Relaxed point defects in LiAlCd2Zn2S6 (I-42d)

Each is one defect in a periodic cell, named by the atoms that it adds and removes. Nearby atoms may have rearranged, and its site needn't be the most stable one. Unless it was free, the lattice is the bulk crystal's, which may come from another functional.

P in place of one S atom (Al8Cd16Li8PS47Zn16, charge +1), relaxed in r2SCAN+rVV10:
96
Lattice="-11.2273 0 0 -5.6137 -11.2273 0 2.8068 2.8068 16.0955" pbc="T T T"
Al -13.854 -8.582 0.006
Li -5.691 -5.584 0.02
Li -11.223 -0.015 0.01
S -12.341 -9.784 1.114
S -7.129 -9.715 1.165
S -9.848 -7.147 1.19
S -12.596 -4.057 1.234
S -7.027 -4.058 1.241
S -9.836 -1.578 1.21
S -4.244 -1.612 1.213
S -3.905 -7.634 1.695
Cd -8.353 0.033 2.484
Zn -11.182 -8.42 2.603
Cd -8.531 -5.547 2.608
Zn -11.206 -2.795 2.616
Zn -5.643 -2.809 2.627
Cd -2.928 -0.017 2.615
Cd -2.679 -5.577 2.738
Zn -6.195 -8.581 2.858
P -15.284 -9.178 3.275
S -12.275 -6.965 4.048
S -4.417 -4.245 3.996
S -6.849 -1.364 3.987
S -1.252 -1.369 3.983
S -10.015 -9.817 4.051
S -7.022 -6.92 4.106
S -10.014 -4.134 4.065
Cd -14.022 -8.331 5.299
Cd -8.359 -2.796 5.394
Cd -2.866 -2.818 5.402
Zn -5.663 0.02 5.428
Cd -8.544 -8.392 5.499
Zn -5.612 -5.613 5.456
Zn -11.171 -5.549 5.491
Zn -0.307 -0.314 5.721
S -12.686 -9.935 6.76
S -7.032 -9.943 6.846
S -4.215 -6.862 6.806
S -12.635 -4.325 6.819
S -6.992 -4.348 6.836
S -9.813 -1.252 6.807
S -4.249 -1.225 6.804
S -9.871 -6.823 6.916
Li -11.283 -8.428 8.051
Li -5.591 -8.389 8.067
Al -8.4 -5.59 8.094
Al -2.816 -5.601 8.051
Li -11.218 -2.822 8.086
Li -5.623 -2.78 8.069
Al -2.86 0.017 8.084
Al -8.438 0.059 8.058
S -12.801 -7.023 9.277
S -7.161 -7.034 9.301
S -9.656 -4.173 9.309
S -4.069 -4.188 9.276
S -7.193 -1.379 9.266
S -1.575 -1.408 9.262
S -9.696 1.435 9.3
S -4.091 1.44 9.298
Zn -14.033 -8.41 10.675
Zn -8.425 -8.417 10.689
Cd -11.225 -5.623 10.667
Cd -5.604 -5.613 10.704
Zn -8.414 -2.771 10.684
Zn -2.809 -2.817 10.66
Cd -5.628 -0.003 10.707
Cd -0.014 -0.01 10.692
S -9.839 -7.199 12.071
S -4.187 -7.192 12.078
S -7.011 -4.008 12.064
S -1.406 -4.038 12.053
S -9.836 -1.584 12.087
S -4.2 -1.593 12.058
S -7.032 1.587 12.072
S -1.414 1.569 12.077
Zn -5.592 -8.434 13.435
Cd -8.453 -5.574 13.419
Zn -11.23 -8.436 13.459
Cd -2.766 -5.629 13.462
Zn -11.246 -2.825 13.452
Zn -5.59 -2.813 13.458
Cd -8.423 0.002 13.461
Cd -2.789 -0.041 13.461
S -6.859 -7.01 14.758
S -6.863 -1.442 14.839
S -4.368 1.387 14.832
S -12.447 -7.053 14.896
S -10.015 -4.195 14.89
S -4.328 -4.201 14.865
S -1.256 -1.486 14.909
S 1.234 1.408 14.866
Li -2.686 2.703 15.936
Al -5.67 -5.594 16.024
Li -8.431 -2.802 16.066
Al -5.624 -0.018 16.064
Al 0.005 -0.028 16.09

P in place of one S atom (Al8Cd16Li8PS47Zn16, charge +3), loosely relaxed in r2SCAN+rVV10:
96
Lattice="-11.2273 0 0 -5.6137 -11.2273 0 2.8068 2.8068 16.0955" pbc="T T T"
Al -14.257 -8.101 0.012
Li -11.229 -5.608 0.004
S -4.566 -6.804 0.979
S -9.946 -1.628 1.148
S -7.016 -9.685 1.193
S -9.855 -7.255 1.191
S -12.609 -4.026 1.178
S -7.068 -4.039 1.257
S -4.192 -1.594 1.273
P -13.278 -8.868 2.149
Zn -5.679 -8.239 2.354
Cd -3.06 -5.391 2.385
Cd -8.366 -5.735 2.601
Zn -11.245 -2.886 2.627
Zn -5.59 -2.873 2.603
Cd -2.743 -0.036 2.61
Zn -10.84 -8.585 2.709
Cd -8.488 -0.593 2.765
S -15.01 -9.505 3.26
S -12.699 -7.211 3.408
S -6.77 -7.1 4.03
S -9.974 -4.293 3.983
S -1.151 -1.409 4.027
S -4.408 -4.202 4.08
S -6.726 -1.498 4.117
S -9.885 -9.946 4.156
Zn -5.598 -5.657 5.432
Cd -8.356 -2.938 5.446
Cd -2.824 -2.784 5.416
Cd -13.936 -8.372 5.454
Cd -8.325 -8.44 5.465
Zn -5.592 -0.042 5.539
Zn -10.921 -5.327 5.742
Zn -0.263 -0.368 5.805
S -12.621 -9.978 6.799
S -9.805 -6.928 6.846
S -4.183 -6.906 6.781
S -12.64 -4.371 6.804
S -9.752 -1.324 6.819
S -6.971 -9.993 6.912
S -6.964 -4.446 6.852
S -4.202 -1.278 6.881
Li -11.237 -8.452 8.098
Li -5.544 -8.425 8.108
Al -8.375 -5.673 8.119
Al -2.796 -5.656 8.089
Li -11.223 -2.836 8.131
Li -5.603 -2.849 8.092
Al -8.404 0.003 8.099
Al -2.828 -0.01 8.149
S -12.767 -7.058 9.289
S -7.128 -7.084 9.311
S -9.655 -4.233 9.267
S -4.036 -4.229 9.286
S -7.145 -1.42 9.275
S -1.553 -1.442 9.309
S -9.649 1.404 9.307
S -4.081 1.418 9.319
Zn -8.423 -2.806 10.645
Zn -14.014 -8.433 10.707
Zn -8.431 -8.417 10.696
Cd -11.23 -5.614 10.702
Cd -5.592 -5.632 10.717
Zn -2.804 -2.84 10.703
Cd -5.637 0 10.741
Cd -0.002 -0.006 10.71
S -7.053 -4.054 12.027
S -9.833 -7.196 12.083
S -4.182 -7.204 12.09
S -1.391 -4.041 12.1
S -9.803 -1.59 12.051
S -4.214 -1.604 12.074
S -7.009 1.606 12.126
S -1.404 1.598 12.058
Zn -5.62 -8.413 13.436
Cd -8.461 -5.59 13.434
Zn -11.216 -2.773 13.444
Zn -5.664 -2.835 13.394
Cd -8.432 -0.004 13.445
Cd -2.845 0.045 13.397
Zn -11.219 -8.38 13.494
Cd -2.769 -5.644 13.477
S -6.926 -7.055 14.841
S -4.429 -4.231 14.781
S -6.883 -1.468 14.832
S -1.237 -1.337 14.789
S 1.269 1.47 14.839
S -9.976 -4.152 14.899
S -4.396 1.428 14.902
S -12.397 -6.982 14.987
Li -3.052 -2.549 15.771
Li -2.644 2.589 15.945
Li -2.808 -8.373 16.044
Al -5.62 -5.662 16.007
Al -5.657 -0.048 16.04
Al 0.024 0.044 16.023

P in place of one S atom (Al8Cd16Li8PS47Zn16, charge +2, atomic moments summing to 0.6 μB), loosely relaxed in r2SCAN+rVV10:
96
Lattice="-11.2273 0 0 -5.6137 -11.2273 0 2.8068 2.8068 16.0955" pbc="T T T"
S -4.509 -7.036 1.106
S -7.015 -9.688 1.189
S -9.779 -7.158 1.167
S -12.597 -4.061 1.22
S -7.008 -4.028 1.229
S -9.853 -1.554 1.242
S -4.188 -1.592 1.264
P -12.951 -9.127 1.769
Cd -2.989 -5.54 2.418
Zn -10.705 -8.602 2.593
Zn -5.679 -8.409 2.572
Cd -8.338 -5.632 2.625
Zn -11.235 -2.823 2.629
Zn -5.588 -2.842 2.626
Cd -2.695 -0.079 2.617
Cd -8.462 -0.123 2.752
S -12.843 -7.651 3.28
S -15.725 -9.865 3.971
S -6.82 -7.032 4.046
S -9.98 -4.255 3.993
S -4.379 -4.235 4.036
S -6.784 -1.43 4.043
S -9.842 -9.93 4.129
S -1.197 -1.472 4.063
Zn -5.596 -5.627 5.438
Cd -8.384 -2.823 5.44
Cd -2.84 -2.8 5.423
Cd -14.152 -8.579 5.454
Cd -8.318 -8.421 5.499
Zn -5.603 -0.043 5.478
Zn -0.026 -0.047 5.454
Zn -10.908 -5.282 5.756
S -12.597 -9.976 6.808
S -4.164 -6.871 6.779
S -6.974 -4.387 6.826
S -12.633 -4.35 6.832
S -9.811 -1.257 6.81
S -6.951 -10.003 6.872
S -9.808 -6.894 6.865
S -4.217 -1.265 6.859
Li -11.242 -8.435 8.089
Li -5.564 -8.412 8.071
Al -8.366 -5.626 8.102
Al -2.782 -5.646 8.091
Li -11.225 -2.769 8.092
Li -5.597 -2.83 8.083
Al -8.403 -0.007 8.069
Al -2.797 -0.006 8.087
S -12.768 -7.049 9.308
S -7.124 -7.045 9.303
S -9.651 -4.193 9.26
S -4.034 -4.216 9.29
S -7.144 -1.416 9.277
S -1.555 -1.42 9.31
S -9.642 1.418 9.286
S -4.048 1.43 9.282
Zn -14.022 -8.438 10.704
Zn -8.408 -8.419 10.676
Cd -11.21 -5.597 10.68
Cd -5.59 -5.608 10.723
Zn -8.417 -2.789 10.656
Zn -2.808 -2.807 10.693
Cd -5.604 0.013 10.692
Cd 0.004 0.019 10.688
S -9.812 -7.188 12.059
S -4.207 -7.219 12.089
S -7.032 -4.016 12.055
S -1.386 -4.023 12.068
S -9.804 -1.565 12.055
S -4.202 -1.567 12.08
S -6.992 1.592 12.097
S -1.403 1.593 12.076
Cd -8.44 -5.586 13.43
Cd -2.777 -5.633 13.42
Zn -11.226 -2.762 13.43
Zn -5.638 -2.783 13.43
Zn -11.201 -8.394 13.458
Zn -5.629 -8.423 13.477
Cd -8.416 0.011 13.453
Cd -2.826 0.042 13.458
S -4.381 -4.207 14.768
S -1.241 -1.386 14.835
S -12.445 -7.023 14.889
S -6.911 -7.027 14.867
S -9.991 -4.152 14.859
S -6.852 -1.405 14.863
S 1.26 1.437 14.863
S -4.365 1.476 14.912
Li -2.945 -2.681 15.917
Al -5.573 -5.626 16.011
Al -11.425 -5.399 16.033
Li -14.021 -8.415 16.074
Li -8.422 -2.783 16.065
Al -5.622 0.018 16.092
Al 0.024 0.004 16.065
Li -2.685 2.696 16.075

P in place of one S atom (Al18Cd36Li18PS107Zn36, charge -1), relaxed in r2SCAN+rVV10:
216
Lattice="16.841 0 0 0 16.841 0 8.4205 8.4205 16.0955" pbc="T T T"
Al 2.817 2.807 0.014
Al 8.423 2.806 0.002
Li 5.612 5.613 0.005
Al 2.813 8.417 0.008
Al 14.033 8.426 -0.001
Li 0.006 11.229 0
Al 2.814 14.021 0.003
Al 8.428 14.031 -0.001
Al 14.039 14.039 0.007
Li 11.234 16.84 0.008
Li 16.857 16.847 0.047
S 4.247 1.553 1.207
S 9.841 1.558 1.237
S 15.434 1.589 1.206
S 1.38 4.075 1.189
S 7.004 4.052 1.231
S 12.595 4.068 1.225
S 4.22 7.164 1.244
S 9.839 7.175 1.233
S 15.452 7.182 1.227
S 1.393 9.671 1.235
S 7.001 9.665 1.23
S 12.616 9.675 1.234
S 4.243 12.771 1.227
S 9.85 12.787 1.232
S 15.461 12.789 1.229
S 1.416 15.258 1.225
S 7.009 15.275 1.228
S 12.632 15.292 1.244
Zn 5.588 2.806 2.624
Zn 11.237 2.804 2.634
Zn 16.886 2.777 2.646
Cd 2.804 5.56 2.642
Cd 8.417 5.608 2.636
Cd 14.027 5.618 2.634
Zn 5.609 8.418 2.629
Zn 11.227 8.426 2.627
Zn 16.851 8.414 2.63
Cd 2.808 11.24 2.641
Cd 8.424 11.226 2.629
Cd 14.044 11.236 2.637
Zn 5.618 14.028 2.628
Zn 11.239 14.043 2.627
Zn 16.853 14.053 2.629
Cd 8.409 16.846 2.64
Cd 14.091 16.852 2.649
Cd 2.761 16.899 2.697
S 4.414 4.218 4.041
S 10.004 4.207 4.028
S 15.61 4.241 4.003
S 6.846 7.027 4.025
S 12.441 7.026 4.025
S 18.071 7.009 4.017
S 4.391 9.823 4.024
S 10.003 9.823 4.025
S 15.625 9.822 4.024
S 6.845 12.62 4.023
S 12.441 12.622 4.025
S 18.072 12.639 4.03
S 4.413 15.429 4.006
S 10.004 15.438 4.021
S 15.613 15.405 4.047
S 6.825 18.244 4.024
S 12.465 18.245 4.025
P 18.041 18.245 4.025
Zn 5.618 5.619 5.419
Zn 11.237 5.605 5.421
Zn 16.852 5.595 5.418
Cd 8.425 8.421 5.421
Cd 14.043 8.411 5.414
Cd 19.649 8.407 5.407
Zn 5.608 11.229 5.419
Zn 11.225 11.222 5.423
Zn 16.851 11.232 5.417
Cd 8.416 14.039 5.413
Cd 14.028 14.029 5.417
Cd 19.646 14.086 5.406
Zn 5.588 16.84 5.423
Zn 11.235 16.843 5.414
Zn 16.891 16.869 5.406
Cd 8.408 19.642 5.409
Cd 14.09 19.637 5.405
Cd 19.603 19.59 5.351
S 7.008 4.373 6.82
S 12.63 4.357 6.806
S 18.255 4.39 6.823
S 4.243 6.876 6.82
S 9.85 6.86 6.818
S 15.462 6.859 6.82
S 7.001 9.983 6.818
S 12.615 9.972 6.816
S 18.234 9.976 6.813
S 4.22 12.483 6.804
S 9.838 12.473 6.816
S 15.452 12.464 6.821
S 7.003 15.596 6.816
S 12.595 15.581 6.824
S 4.248 18.094 6.839
S 9.84 18.089 6.812
S 15.436 18.058 6.844
S 18.223 15.571 6.862
Al 14.039 5.608 8.042
Al 19.656 5.626 8.044
Li 16.848 8.418 8.049
Al 19.654 11.23 8.039
Li 5.613 14.034 8.043
Al 8.422 16.842 8.046
Al 19.66 16.841 8.035
Li 11.234 19.648 8.042
Li 16.858 19.641 8.003
Al 8.428 5.615 8.05
Li 5.622 8.425 8.056
Li 11.233 8.416 8.056
Al 8.421 11.227 8.051
Al 14.033 11.22 8.05
Li 11.222 14.024 8.059
Li 16.834 14.023 8.063
Al 14.014 16.834 8.057
Li 5.617 19.653 8.05
S 7.183 7.036 9.286
S 12.794 7.027 9.286
S 18.412 7.044 9.29
S 9.67 9.808 9.285
S 15.281 9.801 9.283
S 20.903 9.815 9.282
S 7.174 12.647 9.284
S 12.786 12.636 9.29
S 18.404 12.637 9.285
S 9.663 15.417 9.284
S 15.271 15.414 9.289
S 20.903 15.419 9.285
S 7.183 18.267 9.284
S 12.773 18.258 9.296
S 18.409 18.264 9.274
S 9.677 21.037 9.283
S 15.292 21.027 9.269
S 20.903 21.045 9.283
Cd 5.617 5.617 10.683
Cd 11.235 5.613 10.69
Cd 16.85 5.608 10.664
Zn 8.426 8.421 10.685
Zn 14.04 8.413 10.682
Zn 19.659 8.425 10.677
Cd 5.617 11.23 10.69
Cd 11.228 11.221 10.697
Cd 16.841 11.222 10.681
Zn 8.418 14.034 10.683
Zn 14.032 14.029 10.683
Zn 19.648 14.041 10.667
Cd 5.611 16.848 10.669
Cd 11.222 16.832 10.689
Cd 16.848 16.843 10.654
Zn 14.045 19.645 10.665
Zn 19.653 19.65 10.661
Zn 8.429 19.652 10.678
S 9.829 7.198 12.078
S 15.447 7.188 12.07
S 21.061 7.205 12.076
S 7.024 9.646 12.079
S 12.635 9.632 12.078
S 18.248 9.639 12.069
S 9.818 12.808 12.078
S 15.434 12.803 12.074
S 21.048 12.819 12.066
S 12.625 15.247 12.078
S 7.014 15.264 12.07
S 18.24 15.258 12.065
S 9.827 18.427 12.075
S 15.446 18.42 12.065
S 21.056 18.434 12.068
S 7.027 20.878 12.074
S 12.642 20.862 12.068
S 18.252 20.87 12.066
Cd 19.648 16.845 13.448
Zn 11.228 8.419 13.484
Zn 16.847 8.416 13.465
Zn 22.462 8.422 13.48
Cd 8.426 11.224 13.49
Cd 14.03 11.22 13.476
Cd 19.642 11.235 13.454
Zn 11.223 14.027 13.477
Zn 16.837 14.034 13.46
Zn 22.451 14.038 13.461
Cd 8.418 16.846 13.463
Cd 14.036 16.838 13.453
Zn 11.237 19.644 13.465
Zn 16.846 19.647 13.458
Zn 22.458 19.655 13.462
Cd 8.428 22.46 13.481
Cd 14.036 22.451 13.462
Cd 19.654 22.456 13.455
S 21.193 9.81 14.85
S 9.986 9.805 14.872
S 15.604 9.801 14.86
S 12.48 12.65 14.858
S 18.083 12.651 14.858
S 23.69 12.653 14.854
S 9.982 15.431 14.859
S 15.594 15.421 14.859
S 21.206 15.431 14.855
S 12.48 18.254 14.86
S 18.09 18.26 14.858
S 23.7 18.267 14.861
S 9.989 21.023 14.854
S 15.603 21.032 14.857
S 21.214 21.041 14.859
S 12.48 23.864 14.859
S 18.096 23.873 14.861
S 23.711 23.883 14.875
Al 22.434 11.234 16.089
Li 8.413 14.043 16.081
Li 19.642 14.043 16.085
Al 16.842 16.84 16.093
Li 14.042 19.642 16.087
Li 19.653 19.651 16.089
Li 14.037 25.255 16.093

P in place of one S atom (Al18Cd36Li18PS107Zn36, atomic moments summing to 0.6 μB), relaxed in r2SCAN+rVV10:
216
Lattice="16.841 0 0 0 16.841 0 8.4205 8.4205 16.0955" pbc="T T T"
Li 0.012 0.001 0.005
Li 11.229 -0.001 0
Al 2.809 8.421 0.003
Al 8.422 8.423 -0.001
Al 14.036 8.423 0.002
Li 5.614 11.231 0.004
Li 11.232 11.23 0
Li 16.842 11.235 0.009
Al 8.425 14.032 0.002
Al 14.041 14.043 0.005
Al 2.815 14.058 0.024
S 4.268 1.58 1.192
S 9.845 1.56 1.234
S 15.415 1.552 1.179
S 1.382 4.057 1.206
S 7.017 4.065 1.224
S 12.603 4.063 1.222
S 4.227 7.17 1.237
S 9.844 7.181 1.234
S 15.457 7.174 1.232
S 1.389 9.67 1.235
S 7.002 9.669 1.233
S 12.619 9.674 1.236
S 4.23 12.79 1.242
S 9.847 12.787 1.236
S 15.466 12.806 1.245
S 7.006 15.281 1.235
S 12.618 15.285 1.239
S 1.415 15.322 1.278
Zn 5.634 2.816 2.615
Zn 11.233 2.808 2.626
Zn 16.823 2.757 2.563
Cd 2.8 5.596 2.627
Cd 8.428 5.617 2.634
Cd 14.034 5.611 2.626
Zn 5.614 8.421 2.628
Zn 11.234 8.424 2.629
Zn 16.846 8.42 2.627
Cd 2.805 11.232 2.64
Cd 8.422 11.228 2.635
Cd 14.043 11.232 2.635
Zn 5.619 14.037 2.631
Zn 11.233 14.037 2.631
Zn 16.849 14.06 2.642
Cd 8.424 16.841 2.635
Cd 14.045 16.847 2.638
Cd 2.866 16.935 2.663
S 4.395 4.197 4.015
S 10.007 4.208 4.022
S 15.624 4.194 3.997
S 6.834 7.012 4.022
S 12.453 7.016 4.022
S 18.066 7.012 4.019
S 4.391 9.824 4.023
S 10.007 9.823 4.024
S 15.623 9.822 4.023
S 6.837 12.63 4.026
S 12.456 12.634 4.026
S 18.062 12.638 4.029
S 4.4 15.44 4.027
S 10.008 15.439 4.025
S 15.635 15.464 4.049
S 6.833 18.243 4.024
S 12.453 18.245 4.025
P 17.976 18.237 4.017
Zn 5.614 5.604 5.415
Zn 11.231 5.61 5.416
Zn 16.847 5.591 5.401
Cd 8.421 8.418 5.413
Cd 14.043 8.414 5.413
Cd 19.647 8.418 5.409
Zn 5.612 11.226 5.42
Zn 11.233 11.224 5.418
Zn 16.843 11.227 5.419
Cd 8.428 14.029 5.413
Cd 14.039 14.042 5.419
Cd 19.643 14.052 5.418
Zn 5.633 16.822 5.426
Zn 11.231 16.841 5.421
Cd 2.865 19.553 5.396
Cd 8.424 19.645 5.413
Cd 14.048 19.646 5.409
Zn 16.829 16.895 5.5
S 18.251 4.326 6.768
S 7.005 4.365 6.812
S 12.618 4.364 6.809
S 15.467 6.842 6.805
S 4.227 6.854 6.804
S 9.844 6.858 6.812
S 7.001 9.978 6.813
S 12.618 9.973 6.812
S 18.229 9.978 6.813
S 4.225 12.477 6.811
S 9.844 12.467 6.814
S 15.455 12.473 6.814
S 7.017 15.582 6.823
S 12.605 15.587 6.824
S 18.222 15.583 6.846
S 9.843 18.087 6.815
S 4.264 18.056 6.853
S 15.413 18.098 6.873
Al 8.424 5.613 8.047
Al 14.039 5.605 8.043
Al 19.656 5.586 8.024
Li 5.613 8.414 8.042
Li 11.23 8.416 8.047
Li 16.843 8.412 8.04
Al 8.422 11.223 8.048
Al 14.034 11.224 8.045
Al 19.65 11.225 8.045
Li 11.229 19.649 8.046
Li 16.851 19.647 8.048
Li 5.617 14.029 8.05
Li 11.225 14.024 8.054
Li 16.831 14.025 8.065
Al 8.429 16.839 8.053
Al 14.003 16.837 8.079
Al 19.652 16.821 8.067
Li 5.63 19.65 8.058
S 7.175 7.033 9.278
S 12.795 7.029 9.276
S 18.402 7.007 9.257
S 9.669 9.802 9.28
S 15.282 9.801 9.274
S 20.897 9.801 9.276
S 7.176 12.642 9.283
S 12.788 12.64 9.285
S 18.402 12.64 9.283
S 9.672 15.418 9.287
S 15.268 15.416 9.29
S 20.904 15.408 9.297
S 7.184 18.261 9.287
S 12.76 18.259 9.308
S 18.407 18.256 9.284
S 9.672 21.035 9.28
S 15.286 21.031 9.282
S 20.898 21.024 9.279
Cd 5.614 5.61 10.676
Cd 11.233 5.614 10.681
Cd 16.842 5.61 10.683
Zn 8.422 8.417 10.677
Zn 14.039 8.415 10.675
Zn 19.65 8.4 10.658
Cd 5.613 11.222 10.681
Cd 11.226 11.221 10.686
Cd 16.839 11.22 10.68
Zn 8.422 14.031 10.678
Zn 14.031 14.025 10.686
Zn 19.645 14.027 10.681
Cd 5.617 16.843 10.683
Cd 11.211 16.839 10.705
Cd 16.837 16.84 10.68
Zn 14.034 19.648 10.678
Zn 19.65 19.645 10.679
Zn 8.428 19.652 10.68
S 9.827 7.196 12.07
S 15.44 7.194 12.074
S 21.054 7.193 12.068
S 7.019 9.64 12.071
S 12.635 9.637 12.07
S 18.245 9.625 12.052
S 9.823 12.808 12.073
S 15.44 12.805 12.073
S 21.053 12.81 12.07
S 7.022 15.261 12.071
S 12.631 15.255 12.075
S 18.244 15.257 12.071
S 9.822 18.439 12.09
S 15.439 18.426 12.072
S 21.056 18.428 12.074
S 7.019 20.873 12.071
S 12.632 20.871 12.076
S 18.248 20.87 12.074
Cd 19.632 11.227 13.441
Zn 11.227 8.422 13.466
Zn 16.848 8.416 13.463
Zn 22.454 8.42 13.466
Cd 8.416 11.226 13.466
Cd 14.036 11.223 13.462
Zn 11.222 14.038 13.465
Zn 16.839 14.035 13.465
Zn 22.452 14.043 13.459
Cd 8.418 16.846 13.466
Cd 14.031 16.845 13.462
Cd 19.646 16.845 13.459
Zn 16.841 19.649 13.467
Zn 11.225 19.665 13.485
Zn 22.458 19.652 13.47
Cd 8.421 22.457 13.462
Cd 14.034 22.455 13.466
Cd 19.654 22.453 13.463
S 21.184 9.81 14.839
S 12.482 12.658 14.848
S 9.985 9.812 14.861
S 15.605 9.806 14.856
S 18.091 12.65 14.856
S 23.689 12.653 14.854
S 9.98 15.426 14.862
S 15.595 15.425 14.86
S 21.21 15.428 14.859
S 12.474 18.266 14.867
S 18.089 18.265 14.864
S 23.702 18.268 14.869
S 15.597 21.035 14.864
S 21.216 21.039 14.869
S 9.98 21.059 14.887
S 12.476 23.882 14.862
S 18.092 23.872 14.863
S 23.707 23.879 14.863
Li 14.052 8.413 16.081
Al 11.235 11.241 16.081
Al 16.85 11.227 16.09
Al 22.425 11.234 16.067
Li 8.413 14.039 16.083
Li 14.037 14.038 16.093
Li 19.643 14.045 16.087
